Relaxed structures: Ia-3 Y2O3(110) on I-42d CuAlS2(110)

2 cells of Y2O3(110) on 4 of CuAlS2(110), with [001] along [001]; the film is strained by −0.3% and −1.3% in the plane and +0.8% along its normal. The learned potential PET-MAD placed the film on the substrate, for up to three pairs of terminations. DFT then relaxed up to 6 Å on each side of the interface, with the rest of the substrate held and the rest of the film rigid, and the same atoms of each slab alone.

The interface (40 Al, 40 Cu, 120 O, 80 S and 80 Y atoms), relaxed in r2SCAN+rVV10:
360
Lattice="-8.5 6.0726 0 -8.6767 -12.1451 0 0 0 50.4" pbc="T T F"
S -16.094 -6.817 7.085
S -9.675 -6.817 7.085
S -11.756 -0.744 7.085
S -5.337 -0.744 7.085
S -11.875 -9.793 7.458
S -13.956 -3.721 7.458
S -7.537 -3.721 7.458
S -9.618 2.352 7.458
Al -10.007 -8.724 8.006
Cu -14.312 -5.898 7.996
Cu -7.893 -5.898 7.996
Al -12.088 -2.652 8.006
Al -5.669 -2.652 8.006
Cu -9.973 0.174 7.996
Cu -3.554 0.174 7.996
Al -7.75 3.421 8.006
Cu -10.562 -6.31 9.106
Cu -12.643 -0.238 9.106
Cu -6.224 -0.238 9.106
Cu -8.305 5.835 9.106
S -8.64 -9.961 9.266
Al -6.548 -9.126 9.287
S -10.721 -3.889 9.266
S -4.302 -3.889 9.266
Al -8.628 -3.054 9.287
Al -2.209 -3.054 9.287
S -6.383 2.184 9.266
Al -4.29 3.019 9.287
S -12.841 -6.863 9.358
S -6.422 -6.862 9.358
S -8.503 -0.79 9.358
S -2.084 -0.79 9.358
Cu -9.717 -9.123 11.112
Cu -11.797 -3.05 11.112
Cu -5.378 -3.05 11.112
Cu -7.459 3.022 11.112
S -16.079 -6.822 11.182
S -9.659 -6.822 11.182
Al -13.943 -6.062 11.153
Al -7.524 -6.062 11.153
S -13.966 -3.803 11.153
S -7.547 -3.803 11.153
S -11.74 -0.749 11.182
S -5.321 -0.749 11.182
Al -9.605 0.011 11.153
Al -3.186 0.011 11.153
S -9.627 2.269 11.153
S -3.208 2.269 11.153
S -8.669 -9.888 13.05
Cu -6.508 -9.109 13.025
S -12.89 -6.812 13.001
S -6.471 -6.812 13.001
Al -10.758 -6.073 13.025
Al -4.338 -6.073 13.025
S -10.75 -3.815 13.05
S -4.331 -3.815 13.05
Cu -8.588 -3.036 13.025
Cu -2.169 -3.036 13.025
S -8.552 -0.739 13.001
S -2.133 -0.739 13.001
Al -6.419 0 13.025
Al 0 0 13.025
S -6.411 2.257 13.05
Cu -4.25 3.036 13.025
S -11.85 -9.848 14.916
Al -9.717 -9.109 14.891
S -9.709 -6.852 14.866
Cu -13.967 -6.073 14.891
Cu -7.548 -6.073 14.891
S -13.931 -3.775 14.916
S -7.512 -3.775 14.916
Al -11.798 -3.036 14.891
Al -5.379 -3.036 14.891
S -11.79 -0.779 14.866
S -5.371 -0.779 14.866
Cu -9.629 0 14.891
Cu -3.21 0 14.891
S -9.592 2.297 14.916
Al -7.46 3.036 14.891
S -7.452 5.293 14.866
S -8.64 -9.848 16.732
S -10.721 -3.775 16.732
S -4.302 -3.775 16.732
S -6.383 2.297 16.732
Al -6.508 -9.109 16.757
S -12.919 -6.852 16.781
S -6.5 -6.852 16.781
Cu -10.758 -6.073 16.757
Cu -4.338 -6.073 16.757
Al -8.588 -3.036 16.757
Al -2.169 -3.036 16.757
S -8.581 -0.779 16.781
S -2.161 -0.779 16.781
Cu -6.419 0 16.757
Cu 0 0 16.757
Al -4.25 3.036 16.757
Cu -9.717 -9.109 18.623
S -16.1 -6.812 18.647
S -9.681 -6.812 18.647
Al -13.967 -6.073 18.623
Al -7.548 -6.073 18.623
S -13.959 -3.815 18.598
S -7.54 -3.815 18.598
Cu -11.798 -3.036 18.623
Cu -5.379 -3.036 18.623
S -11.762 -0.739 18.647
S -5.342 -0.739 18.647
Al -9.629 0 18.623
Al -3.21 0 18.623
S -9.621 2.257 18.598
S -3.202 2.257 18.598
Cu -7.46 3.036 18.623
S -12.87 -6.816 20.45
S -2.114 -0.771 20.428
S -8.646 -9.906 20.486
S -6.466 -6.806 20.471
Al -10.742 -6.073 20.482
S -10.713 -3.824 20.454
S -4.316 -3.814 20.47
Cu -14.983 -3.036 20.522
S -8.538 -0.752 20.455
Al -12.833 0.003 20.489
Al -6.415 -0.003 20.505
S -6.415 2.253 20.51
Cu -4.253 3.03 20.497
Al -8.495 6.053 20.497
Cu -8.511 -3.072 20.585
Cu -10.614 2.985 20.571
Al -5.514 -3.071 22.227
Al -9.745 -9.118 22.269
S -16.036 -6.87 22.307
S -9.63 -6.875 22.286
Cu -13.929 -5.989 22.291
Cu -7.52 -5.89 22.296
Al -11.775 -3.077 22.27
S -11.705 -0.82 22.297
Cu -3.158 -0.032 22.317
Cu -9.588 0.133 22.284
Al -7.579 3.009 22.287
S -5.319 -0.79 22.369
S -3.194 2.278 22.405
S -13.949 -3.715 22.489
S -7.617 -3.648 22.605
S -9.684 2.382 22.564
S -4.308 -3.907 23.957
S -8.634 -9.849 24.122
S -12.852 -6.818 24.12
S -10.732 -3.957 24.064
S -1.891 -0.676 24.087
Cu -12.778 -0.134 24.132
S -6.397 2.311 24.149
Al -12.961 -9.003 24.197
S -6.5 -6.713 24.189
Cu -10.646 -6.288 24.221
S -8.533 -0.627 24.177
Cu -6.356 -0.01 24.25
Al -6.603 -8.893 24.272
Cu -16.903 -6.077 24.27
Al -2.449 -2.755 24.643
Al -8.995 -2.686 24.845
O -9.921 2.373 25.815
O -3.682 2.598 25.755
O -7.79 -3.489 25.95
O -14.51 -3.329 25.863
Y -5.648 -2.63 25.91
O -9.883 -6.961 26.021
Y -14.102 -5.573 26.048
O -12.133 -0.311 26.04
Y -3.682 0.26 26.009
Y -8.132 -5.738 26.103
Y -12.264 -2.571 26.082
O -3.476 -2.012 26.069
Y -7.994 3.523 26.112
O -16.117 -6.514 26.194
O -5.833 -0.523 26.227
O -10.087 -2.193 26.276
Y -10.014 0.095 26.308
Y -10.129 -9.191 26.384
O -12.287 -4.568 26.823
O -1.848 0.86 26.828
O -6.774 -6.509 27.628
O -6.713 2.561 27.586
O -4.988 -3.606 27.748
O -13.487 -6.78 27.759
Y -11.162 -6.091 27.751
Y -2.599 -2.999 27.792
O -8.511 -9.71 27.875
Y -4.606 -5.857 27.946
O -8.524 -0.596 27.916
Y -4.534 3.154 27.935
Y -8.915 -11.932 27.987
O -9.166 -5.06 28.044
Y -8.892 -2.82 28.021
O -9.088 4.016 28.034
Y -6.614 -8.684 28.184
O -12.92 -2.001 28.215
Y -6.539 0.362 28.168
O -4.359 0.943 28.197
O -11.08 -8.35 28.259
O -10.941 0.934 28.288
Y -7.667 -5.69 29.618
Y -7.577 3.401 29.617
O -10.2 -2.185 29.697
O -3.23 -2.19 29.725
O -16.134 -6.453 29.816
O -11.78 -5.297 29.753
O -7.58 -3.379 29.782
O -1.574 0.864 29.767
Y -9.706 -9.135 29.857
Y -13.944 -6.126 29.868
O -14.353 -3.911 29.897
Y -5.389 -3.04 29.895
O -5.781 -0.863 29.939
Y -9.614 0.002 29.859
O -7.807 -7.887 29.983
O -5.479 -5.37 30.018
O -7.743 1.226 30.014
O -5.371 3.678 29.991
Y -12.216 -3.085 30.062
Y -3.612 0.016 30.084
O -10.961 -8.147 31.427
O -10.873 0.961 31.427
O -8.814 -5.383 31.509
Y -8.985 -3.063 31.497
Y -0.396 -0.027 31.497
O -8.726 3.725 31.509
Y -6.771 -8.939 31.744
Y -11.021 -5.905 31.746
Y -2.433 -2.869 31.746
O -13.266 -1.824 31.67
Y -6.683 0.17 31.744
O -4.678 1.213 31.67
O -8.775 -9.986 31.82
O -8.687 -0.878 31.82
Y -13.058 -8.747 31.993
O -13.228 -6.426 31.982
Y -4.47 -5.711 31.993
O -4.639 -3.39 31.982
O -11.083 -3.663 32.063
O -2.494 -0.627 32.063
Y -9.842 -8.753 33.383
Y -9.754 0.356 33.383
O -7.694 -7.897 33.542
O -16.574 -6.42 33.481
O -14.21 -3.911 33.474
O -7.986 -3.384 33.481
O -5.622 -0.875 33.474
O -7.606 1.211 33.542
Y -8.094 -5.707 33.631
Y -12.334 -2.679 33.633
Y -3.746 0.357 33.633
Y -8.005 3.402 33.631
O -5.891 -5.375 33.72
O -5.802 3.734 33.72
O -11.856 -9.616 33.791
O -10.249 -6.565 33.782
O -11.767 -0.507 33.791
O -10.161 2.544 33.782
Y -14.372 -6.096 33.881
Y -5.784 -3.06 33.881
O -10.994 -3.542 35.199
O -2.406 -0.506 35.199
O -9.162 -9.717 35.286
Y -6.916 -9.123 35.271
O -9.074 -0.609 35.286
Y -6.828 -0.014 35.271
O -12.85 -6.705 35.439
O -4.262 -3.669 35.439
Y -4.601 -5.905 35.518
Y -8.854 -2.866 35.517
Y -0.266 0.17 35.517
Y -4.513 3.204 35.518
O -13.444 -2.067 35.597
O -4.855 0.97 35.597
Y -10.877 -5.719 35.763
O -15.3 -5.228 35.837
O -8.631 -5.122 35.752
Y -2.289 -2.683 35.763
O -6.712 -2.192 35.837
O -8.543 3.987 35.752
O -5.936 -5.231 37.246
Y -11.922 -2.675 37.156
Y -3.333 0.361 37.156
O -5.847 3.878 37.246
O -11.903 -9.469 37.316
O -7.545 -8.281 37.255
O -11.815 -0.36 37.316
O -7.456 0.828 37.255
Y -9.7 -9.138 37.407
Y -13.959 -6.093 37.403
Y -5.371 -3.057 37.403
Y -9.612 -0.029 37.407
O -10.101 -6.945 37.493
O -10.013 2.164 37.493
O -12.084 -4.859 37.562
O -9.72 -2.351 37.556
O -3.496 -1.823 37.562
O -1.131 0.686 37.556
Y -7.951 -6.095 37.653
Y -7.862 3.014 37.653
Y -4.728 -6.105 39.05
O -15.219 -5.116 38.961
O -6.631 -2.08 38.961
Y -4.64 3.004 39.05
O -13.052 -2.343 39.056
O -4.464 0.693 39.056
O -9.017 -4.854 39.222
O -8.929 4.255 39.222
Y -6.769 -8.931 39.272
Y -11.011 -5.912 39.282
Y -2.423 -2.876 39.282
Y -6.68 0.178 39.272
O -13.018 -6.957 39.354
O -4.43 -3.921 39.354
Y -8.797 -11.771 39.506
O -8.975 -9.456 39.544
Y -8.709 -2.662 39.506
O -8.887 -0.347 39.544
O -6.842 -6.686 39.62
O -6.754 2.422 39.62
Y -14.054 -5.737 40.938
Y -5.465 -2.7 40.938
O -12.277 -9.475 41.018
O -11.941 -4.87 41.045
O -3.353 -1.834 41.045
O -12.189 -0.366 41.018
O -9.96 -6.954 41.051
O -9.871 2.154 41.051
Y -12.3 -2.685 41.194
Y -3.712 0.351 41.194
O -16.106 -6.576 41.335
Y -8.101 -5.72 41.263
O -14.482 -3.511 41.285
O -7.517 -3.539 41.335
O -10.083 -2.321 41.307
O -5.894 -0.475 41.285
O -1.495 0.715 41.307
Y -8.013 3.389 41.263
Y -10.037 -9.131 41.583
Y -9.949 -0.022 41.583
O -13.386 -6.734 42.747
O -6.734 -6.634 42.702
O -4.798 -3.697 42.747
O -6.646 2.475 42.702
Y -11.175 -6.174 42.762
Y -2.587 -3.137 42.762
Y -13.131 -8.94 42.949
Y -4.543 -5.904 42.949
Y -8.792 -2.894 42.908
Y -0.204 0.143 42.908
O -8.421 -9.852 43.048
O -8.333 -0.743 43.048
Y -6.547 -8.677 43.131
O -9.42 -4.92 43.091
Y -6.459 0.432 43.131
O -9.332 4.188 43.091
O -12.924 -2.122 43.248
O -4.336 0.914 43.248
O -11.098 -8.268 43.308
O -11.01 0.841 43.308

The strained slab of Ia-3 Y2O3(110) alone (120 O and 80 Y atoms), relaxed in r2SCAN+rVV10:
200
Lattice="-8.5 6.0726 0 -8.6767 -12.1451 0 0 0 30.72" pbc="T T F"
O -9.726 -7.061 6.719
Y -14.108 -5.578 6.744
Y -5.52 -2.541 6.744
O -12.294 -0.396 6.698
O -9.637 2.048 6.72
O -3.706 2.641 6.698
O -12.041 -4.864 6.779
O -3.453 -1.827 6.779
O -16.006 -6.674 6.909
O -7.418 -3.638 6.91
Y -12.338 -2.638 6.939
Y -3.749 0.398 6.939
Y -8.096 -5.704 6.961
O -14.484 -3.539 7.021
O -5.896 -0.502 7.021
Y -8.008 3.405 6.961
Y -10.225 -9.153 7.133
O -10.237 -2.271 7.094
Y -10.136 -0.045 7.133
O -1.648 0.766 7.094
O -6.753 -6.573 8.345
Y -11.139 -6.083 8.344
Y -2.551 -3.047 8.344
O -6.665 2.536 8.345
O -13.416 -6.654 8.473
O -4.827 -3.617 8.473
Y -8.899 -11.937 8.6
O -8.602 -9.722 8.632
Y -8.81 -2.828 8.601
O -8.513 -0.613 8.632
Y -4.614 -5.893 8.662
O -9.155 -5.094 8.737
Y -4.525 3.215 8.663
O -9.066 4.015 8.737
Y -6.647 -8.753 8.95
Y -6.558 0.356 8.95
O -11.067 -8.295 8.99
O -12.901 -2.067 8.976
O -10.979 0.814 8.99
O -4.312 0.969 8.976
Y -7.656 -5.692 10.362
O -11.747 -5.266 10.399
O -10.157 -2.209 10.416
O -3.158 -2.229 10.399
O -1.569 0.827 10.416
Y -7.568 3.417 10.362
O -16.13 -6.438 10.493
O -7.541 -3.402 10.493
Y -9.701 -9.149 10.582
Y -13.927 -6.101 10.597
Y -5.339 -3.064 10.597
Y -9.613 -0.04 10.582
O -7.83 -7.883 10.745
O -5.471 -5.391 10.733
O -14.337 -3.919 10.666
O -5.748 -0.882 10.666
O -7.742 1.225 10.745
O -5.383 3.718 10.733
Y -12.167 -3.074 10.824
Y -3.578 -0.037 10.824
O -10.941 -8.148 12.142
O -10.853 0.961 12.142
O -8.794 -5.384 12.224
Y -8.965 -3.064 12.212
Y -0.376 -0.027 12.212
O -8.706 3.725 12.224
O -13.247 -1.824 12.385
O -4.658 1.212 12.385
O -8.755 -9.987 12.535
Y -6.751 -8.94 12.459
Y -11.001 -5.906 12.461
Y -2.413 -2.87 12.461
O -8.667 -0.878 12.535
Y -6.663 0.169 12.459
Y -13.038 -8.748 12.708
O -13.208 -6.427 12.697
Y -4.45 -5.711 12.708
O -4.62 -3.391 12.697
O -11.063 -3.664 12.778
O -2.475 -0.627 12.778
Y -9.822 -8.754 14.098
Y -9.734 0.355 14.098
O -16.554 -6.421 14.196
O -14.19 -3.912 14.189
O -7.966 -3.385 14.196
O -5.602 -0.876 14.189
O -7.674 -7.898 14.257
Y -8.074 -5.708 14.346
Y -12.314 -2.68 14.348
Y -3.726 0.356 14.348
O -7.586 1.211 14.257
Y -7.986 3.401 14.346
O -5.871 -5.376 14.435
O -5.783 3.733 14.435
O -11.836 -9.617 14.505
O -10.23 -6.565 14.497
O -11.748 -0.508 14.505
O -10.141 2.543 14.497
Y -14.352 -6.097 14.596
Y -5.764 -3.061 14.596
O -10.974 -3.543 15.914
O -2.386 -0.506 15.914
O -9.142 -9.718 16.001
Y -6.897 -9.124 15.986
O -9.054 -0.609 16.001
Y -6.808 -0.015 15.986
O -12.831 -6.706 16.154
Y -4.581 -5.906 16.233
O -4.242 -3.67 16.154
Y -8.834 -2.866 16.232
Y -0.246 0.17 16.232
Y -4.493 3.203 16.233
O -13.424 -2.067 16.312
O -4.835 0.969 16.312
Y -10.857 -5.72 16.478
O -8.611 -5.123 16.467
Y -2.269 -2.684 16.478
O -8.523 3.986 16.467
O -15.28 -5.229 16.552
O -6.692 -2.193 16.552
Y -11.902 -2.676 17.871
Y -3.313 0.361 17.871
O -11.883 -9.47 18.031
O -7.525 -8.281 17.97
O -5.916 -5.231 17.961
O -11.795 -0.361 18.031
O -7.436 0.827 17.97
O -5.827 3.878 17.961
Y -9.681 -9.139 18.122
Y -13.939 -6.094 18.118
Y -5.351 -3.058 18.118
Y -9.592 -0.03 18.122
O -10.081 -6.946 18.208
O -9.993 2.163 18.208
O -12.065 -4.86 18.277
O -9.7 -2.351 18.271
O -3.476 -1.824 18.277
O -1.111 0.685 18.271
Y -7.931 -6.095 18.368
Y -7.843 3.013 18.368
O -15.2 -5.117 19.675
O -6.611 -2.08 19.675
Y -4.708 -6.106 19.765
O -13.032 -2.344 19.77
O -4.444 0.692 19.77
Y -4.62 3.003 19.765
O -8.998 -4.854 19.936
O -8.909 4.254 19.936
Y -6.749 -8.931 19.987
Y -10.992 -5.913 19.997
Y -2.403 -2.877 19.997
Y -6.66 0.177 19.987
O -12.998 -6.958 20.069
O -4.41 -3.922 20.069
Y -8.778 -11.772 20.221
Y -8.689 -2.663 20.221
O -8.955 -9.456 20.259
O -6.822 -6.687 20.335
O -8.867 -0.348 20.259
O -6.734 2.422 20.335
O -12.258 -9.476 21.733
Y -14.034 -5.737 21.653
Y -5.446 -2.701 21.653
O -12.169 -0.367 21.733
O -9.94 -6.955 21.765
O -11.921 -4.871 21.76
O -3.333 -1.835 21.76
O -9.851 2.154 21.765
Y -12.28 -2.686 21.909
Y -3.692 0.351 21.909
O -16.086 -6.576 22.05
Y -8.082 -5.721 21.977
O -14.462 -3.512 22
O -7.497 -3.54 22.05
O -10.063 -2.322 22.022
O -5.874 -0.475 22
O -1.475 0.715 22.022
Y -7.993 3.388 21.977
Y -10.017 -9.131 22.298
Y -9.929 -0.023 22.298
O -6.714 -6.635 23.417
O -6.626 2.474 23.417
O -13.366 -6.734 23.462
Y -11.155 -6.174 23.477
O -4.778 -3.698 23.462
Y -2.567 -3.138 23.477
Y -8.861 -12.003 23.623
Y -8.773 -2.894 23.623
Y -13.112 -8.941 23.664
Y -4.523 -5.905 23.664
O -8.401 -9.852 23.762
Y -6.527 -8.677 23.846
O -9.4 -4.921 23.806
O -8.313 -0.744 23.762
Y -6.439 0.432 23.846
O -9.312 4.188 23.806
O -11.078 -8.269 24.023
O -12.905 -2.123 23.963
O -10.99 0.84 24.023
O -4.316 0.914 23.963

The interface (40 Al, 40 Cu, 120 O, 80 S and 80 Y atoms), relaxed in r2SCAN+rVV10:
360
Lattice="-8.5 6.0726 0 -8.6767 -12.1451 0 0 0 50.4" pbc="T T F"
S -16.094 -6.817 7.098
S -9.675 -6.817 7.098
S -11.756 -0.744 7.098
S -5.337 -0.744 7.098
S -11.875 -9.793 7.471
S -13.956 -3.721 7.471
S -7.537 -3.721 7.471
S -9.618 2.352 7.471
Al -10.007 -8.724 8.019
Cu -14.312 -5.898 8.008
Cu -7.893 -5.898 8.008
Al -12.088 -2.652 8.019
Al -5.669 -2.652 8.019
Cu -9.973 0.174 8.008
Cu -3.554 0.174 8.008
Al -7.75 3.421 8.019
Cu -10.562 -6.31 9.118
Cu -12.643 -0.238 9.118
Cu -6.224 -0.238 9.118
Cu -8.305 5.835 9.118
S -8.64 -9.961 9.279
Al -6.548 -9.126 9.3
S -10.721 -3.889 9.279
S -4.302 -3.889 9.279
Al -8.628 -3.054 9.3
Al -2.209 -3.054 9.3
S -6.383 2.184 9.279
Al -4.29 3.019 9.3
S -12.841 -6.863 9.37
S -6.422 -6.862 9.37
S -8.503 -0.79 9.37
S -2.084 -0.79 9.37
Cu -9.717 -9.123 11.125
Cu -11.797 -3.05 11.125
Cu -5.378 -3.05 11.125
Cu -7.459 3.022 11.125
S -16.079 -6.822 11.195
S -9.659 -6.822 11.195
Al -13.943 -6.062 11.166
Al -7.524 -6.062 11.166
S -13.966 -3.803 11.165
S -7.547 -3.803 11.165
S -11.74 -0.749 11.195
S -5.321 -0.749 11.195
Al -9.605 0.011 11.166
Al -3.186 0.011 11.166
S -9.627 2.269 11.165
S -3.208 2.269 11.165
Cu -6.508 -9.109 13.038
S -12.89 -6.812 13.013
S -6.471 -6.812 13.013
Al -10.758 -6.073 13.038
Al -4.338 -6.073 13.038
Cu -8.588 -3.036 13.038
Cu -2.169 -3.036 13.038
S -8.552 -0.739 13.013
S -2.133 -0.739 13.013
Al -6.419 0 13.038
Al 0 0 13.038
Cu -4.25 3.036 13.038
S -8.669 -9.888 13.062
S -10.75 -3.815 13.062
S -4.331 -3.815 13.062
S -6.411 2.257 13.062
S -11.85 -9.848 14.928
Al -9.717 -9.109 14.904
S -9.709 -6.852 14.879
Cu -13.967 -6.073 14.904
Cu -7.548 -6.073 14.904
S -13.931 -3.775 14.928
S -7.512 -3.775 14.928
Al -11.798 -3.036 14.904
Al -5.379 -3.036 14.904
S -11.79 -0.779 14.879
S -5.371 -0.779 14.879
Cu -9.629 0 14.904
Cu -3.21 0 14.904
S -9.592 2.297 14.928
Al -7.46 3.036 14.904
S -7.452 5.293 14.879
S -8.64 -9.848 16.745
S -10.721 -3.775 16.745
S -4.302 -3.775 16.745
S -6.383 2.297 16.745
Al -6.508 -9.109 16.77
S -12.919 -6.852 16.794
S -6.5 -6.852 16.794
Cu -10.758 -6.073 16.77
Cu -4.338 -6.073 16.77
Al -8.588 -3.036 16.77
Al -2.169 -3.036 16.77
S -8.581 -0.779 16.794
S -2.161 -0.779 16.794
Cu -6.419 0 16.77
Cu 0 0 16.77
Al -4.25 3.036 16.77
Cu -9.717 -9.109 18.635
Al -13.967 -6.073 18.635
Al -7.548 -6.073 18.635
S -13.959 -3.815 18.611
S -7.54 -3.815 18.611
Cu -11.798 -3.036 18.635
Cu -5.379 -3.036 18.635
Al -9.629 0 18.635
Al -3.21 0 18.635
S -9.621 2.257 18.611
S -3.202 2.257 18.611
Cu -7.46 3.036 18.635
S -16.1 -6.812 18.66
S -9.681 -6.812 18.66
S -11.762 -0.739 18.66
S -5.342 -0.739 18.66
S -6.444 -6.856 20.439
S -2.074 -0.807 20.425
S -8.626 -9.914 20.464
S -12.899 -6.801 20.495
Al -17.137 -6.098 20.531
Al -10.769 -6.07 20.477
S -10.738 -3.816 20.49
S -4.284 -3.83 20.489
Cu -8.597 -2.981 20.482
S -8.576 -0.69 20.501
Al -12.83 -0.011 20.506
Al -6.435 0.024 20.492
Cu -4.312 3.042 20.483
Cu -14.946 -3.088 20.567
S -6.486 2.278 20.563
Cu -10.586 2.942 20.693
Al -5.455 -3.031 22.232
Cu -3.167 0.075 22.196
Al -9.715 -9.158 22.265
S -9.635 -6.891 22.265
Cu -7.511 -6.025 22.252
Al -11.75 -3.038 22.337
S -11.727 -0.775 22.34
S -5.293 -0.775 22.272
S -11.88 -9.792 22.392
S -16.032 -6.865 22.365
S -7.559 -3.762 22.363
Cu -9.601 0.144 22.408
Al -7.604 3.035 22.402
Cu -13.83 -6.074 22.491
S -13.884 -3.761 22.493
S -9.745 2.399 22.849
Cu -11.03 -6.01 23.735
S -8.558 -9.932 24.032
S -10.607 -3.829 24.148
S -4.487 -3.814 24.107
S -8.438 -0.813 24.132
S -2.001 -0.483 24.068
S -6.533 -6.72 24.161
Cu -12.806 -0.119 24.177
Cu -6.283 -0.086 24.179
S -6.426 2.24 24.16
Al -6.54 -8.917 24.28
Al -8.453 -2.987 24.339
Al -4.343 3.034 24.251
S -12.89 -6.909 24.428
Cu -16.904 -6.207 24.401
Al -2.736 -2.473 24.531
O -7.65 -3.597 25.809
O -14.341 -3.372 25.794
O -3.729 2.433 25.784
O -5.528 -0.484 26.012
Y -10.19 -9.057 26.114
O -12.321 -0.425 26.063
Y -10.142 0.068 26.064
O -16.091 -6.645 26.183
Y -7.98 -5.855 26.313
Y -12.123 -2.701 26.298
O -3.191 -2.219 26.26
Y -3.451 0.217 26.294
Y -7.88 3.34 26.327
Y -5.637 -2.597 26.409
Y -14.158 -5.562 26.512
O -8.425 -7.934 26.592
O -8.397 1.251 26.634
O -10.106 -1.932 26.781
O -10.22 -10.983 26.924
O -12.144 -4.755 26.858
Y -6.685 0.468 27.757
Y -6.761 -8.604 27.859
O -9.258 -5.091 27.943
O -10.944 -8.164 27.961
O -6.663 -6.236 27.974
O -10.829 0.95 28.025
O -6.538 2.823 27.959
O -9.182 4.041 27.972
Y -8.737 -12.022 28.1
Y -13.015 -9.024 28.099
Y -4.432 -5.95 28.106
Y -8.744 -2.923 28.098
O -13.45 -6.858 28.241
O -15.361 -4.707 28.249
O -4.842 -3.733 28.152
O -6.845 -1.762 28.155
O -4.432 0.828 28.236
O -13.087 -2.166 28.27
Y -11.307 -5.956 28.386
Y -2.655 -2.975 28.363
O -10.001 -11.061 29.742
O -9.921 -1.968 29.71
O -7.861 -8.279 29.767
Y -8.057 -5.964 29.769
O -7.738 0.794 29.754
Y -7.939 3.121 29.751
O -3.734 -1.696 29.89
Y -10.079 -8.826 29.987
Y -14.33 -5.777 30.011
O -12.339 -4.728 29.972
Y -5.754 -2.724 29.978
Y -9.977 0.279 29.988
O -7.742 -3.783 30.071
O -7.65 5.311 30.077
O -12.306 -9.336 30.21
Y -12.041 -2.543 30.24
O -12.191 -0.226 30.245
Y -3.434 0.495 30.236
O -10.128 -6.575 30.327
O -10.032 2.536 30.312
Y -8.903 -11.655 31.635
Y -8.815 -2.546 31.635
O -13.261 -6.82 31.726
O -7.037 -6.295 31.734
O -4.673 -3.784 31.726
O -6.949 2.814 31.734
O -15.248 -4.731 31.795
O -6.66 -1.694 31.795
Y -7.149 -8.612 31.886
Y -11.388 -5.582 31.882
Y -2.8 -2.545 31.882
Y -7.061 0.496 31.886
O -9.31 -9.467 32.035
O -10.829 -3.408 32.041
O -13.445 -2.208 31.972
O -9.222 -0.358 32.035
O -2.24 -0.372 32.041
O -4.856 0.828 31.972
Y -4.837 -5.97 32.132
Y -4.749 3.138 32.132
O -10.053 -6.447 33.452
Y -14.472 -5.966 33.523
O -8.134 -3.52 33.535
Y -5.884 -2.93 33.523
O -9.965 2.661 33.452
O -8.046 5.589 33.535
O -11.912 -9.615 33.695
O -11.824 -0.506 33.695
Y -7.913 -5.777 33.771
O -12.502 -4.976 33.845
Y -12.16 -2.741 33.77
O -3.913 -1.939 33.845
Y -3.572 0.296 33.77
Y -7.824 3.331 33.771
Y -9.941 -8.626 34.018
O -7.69 -8.034 34.008
Y -9.852 0.483 34.018
O -7.602 1.075 34.008
O -5.771 -5.109 34.088
O -5.683 4 34.088
Y -10.989 -5.585 35.408
Y -2.4 -2.549 35.408
O -15.1 -5.125 35.506
O -13.492 -2.075 35.499
O -6.512 -2.089 35.506
O -4.904 0.961 35.499
O -10.876 -3.276 35.567
O -2.287 -0.24 35.567
Y -8.762 -12.053 35.656
O -9.163 -9.861 35.745
Y -13.024 -9.01 35.658
Y -4.435 -5.974 35.658
Y -8.674 -2.944 35.656
O -9.074 -0.752 35.745
O -11.152 -7.77 35.816
O -8.787 -5.261 35.807
O -11.064 1.339 35.816
O -8.698 3.847 35.807
Y -7.007 -9.009 35.906
Y -6.919 0.099 35.906
O -14.274 -8.022 37.225
O -5.686 -4.986 37.225
O -12.122 -5.255 37.311
Y -12.287 -2.938 37.296
O -3.533 -2.218 37.311
Y -3.699 0.099 37.296
Y -10.082 -8.813 37.543
O -8.076 -7.767 37.464
Y -14.328 -5.779 37.543
Y -5.74 -2.743 37.543
Y -9.994 0.296 37.543
O -7.988 1.341 37.464
O -11.996 -0.752 37.622
O -3.408 2.284 37.622
O -16.535 -6.299 37.778
Y -7.784 -5.581 37.789
O -7.947 -3.263 37.778
Y -7.695 3.528 37.789
O -14.385 -3.534 37.862
O -5.797 -0.497 37.862
Y -13.168 -8.611 39.182
Y -4.58 -5.575 39.182
O -8.997 -9.868 39.255
O -10.994 -7.762 39.333
O -11.267 -3.256 39.271
O -8.909 -0.759 39.255
O -2.679 -0.22 39.271
O -10.906 1.347 39.333
Y -7.125 -8.607 39.426
Y -11.403 -5.58 39.411
Y -2.815 -2.544 39.411
Y -7.037 0.501 39.426
O -9.2 -5.243 39.511
O -9.111 3.866 39.511
O -13.583 -6.415 39.605
O -6.588 -6.439 39.584
O -4.995 -3.379 39.605
Y -9.083 -2.95 39.642
Y -0.495 0.086 39.642
O -6.5 2.67 39.584
O -14.264 -3.389 41.019
O -12.342 -0.498 41.033
O -5.675 -0.352 41.019
O -3.754 2.538 41.033
Y -10.184 -8.994 41.057
Y -10.096 0.115 41.057
O -16.175 -6.588 41.265
O -7.586 -3.552 41.265
Y -12.129 -2.751 41.35
Y -3.54 0.286 41.35
O -8.226 -8.033 41.378
Y -7.926 -5.815 41.408
O -8.137 1.076 41.378
Y -7.838 3.294 41.408
O -11.908 -5.027 41.539
O -3.319 -1.991 41.539
Y -14.194 -5.604 41.668
Y -5.605 -2.567 41.668
O -9.988 -2.065 41.657
O -1.399 0.971 41.657
Y -6.6 -8.603 42.886
O -6.505 -6.372 42.916
Y -6.511 0.506 42.886
O -6.417 2.736 42.916
Y -8.74 -12.048 43.048
O -10.836 -8.145 42.984
Y -8.651 -2.939 43.048
O -10.748 0.964 42.984
Y -12.99 -9.041 43.073
Y -4.402 -6.005 43.073
O -9.316 -5.01 43.102
O -9.227 4.099 43.102
O -13.286 -6.814 43.236
O -4.698 -3.777 43.236
Y -11.219 -6.106 43.277
O -15.602 -4.628 43.293
Y -2.631 -3.07 43.277
O -12.941 -2.177 43.309
O -7.014 -1.591 43.293
O -4.353 0.859 43.309
